Computed properties of SrCu4P2 (R-3m)

SrCu4P2 was built from BaCu4P2 (R-3m; itself a constructed crystal) by replacing Ba by Sr.

r2SCAN: meta-GGA DFT (our DFT code), gave the structure
HSE06: hybrid DFT (our DFT code), relaxed for itself
PBEsol: plane-wave DFT (our DFT code), relaxed for itself
MACE-MPA-0: machine-learned potential, relaxed for itself

Computing times, on virtual CPUs of a shared AMD EPYC server
Method | k-points | One run
r2SCAN (our DFT code) | 10×10×10 | 90 s on 1 CPU
PBEsol (our DFT code) | 10×10×10 | 56 s on 1 CPU
r2SCAN+SOC (our DFT code) | 10×10×10 | 1.9 min on 2 CPUs
TM (VASP) | 10×10×10 | not given
HSE06 (our DFT code) | 8×8×8 | 78 s on 8 CPUs
MACE-MPA-0 | n/a | under 1 s on 1 CPU
One run is the wall time to compute the 7-atom cell from scratch, at fixed geometry with those k-points, plus any analysis of its bands, orbitals and charges, which differs between methods.

The formation energy's elemental references include orthorhombic P. HSE06 tends to make a metal's bands too wide and its moments too large, so a GGA is often nearer to measurement. The density of states is a broadened average over interpolated bands, and can be 20% or more from the value at the Fermi level itself.

Property | Method and value
Formation energy (eV/atom) | r2SCAN gives −0.467, HSE06 gives −0.493, PBEsol gives −0.440, MACE-MPA-0 gives −0.400
Volume per atom (Å³) | r2SCAN gives 15.63, HSE06 gives 15.96, PBEsol gives 15.21, MACE-MPA-0 gives 15.98
Bulk modulus (GPa) | PBEsol gives 101, MACE-MPA-0 gives 85
Density of states at E_F (states/eV per atom) | r2SCAN gives 0.20, HSE06 gives 0.11, PBEsol gives 0.24
Shear modulus (GPa) | PBEsol gives 32, MACE-MPA-0 gives 30
Debye temperature from elasticity (K) | PBEsol gives 307, MACE-MPA-0 gives 298

It has no band gap in r2SCAN. It has none in HSE06 either.

At 0 K, r2SCAN finds no imaginary vibration at the zone centre, though MACE-MPA-0 finds it unstable, with imaginary vibration in a supercell of 28 atoms (down to 37i cm⁻¹).

data_SrCu4P2
_symmetry_space_group_name_H-M 'R-3m'
_symmetry_Int_Tables_number 166
_cell_length_a 4.032
_cell_length_b 4.032
_cell_length_c 23.312
_cell_angle_alpha 90
_cell_angle_beta 90
_cell_angle_gamma 120
loop_
_atom_site_label
_atom_site_fract_x
_atom_site_fract_y
_atom_site_fract_z
P1 0 0 0.2449
Cu1 0 0 0.1448
Cu2 0 0 0.4352
Sr1 0 0 0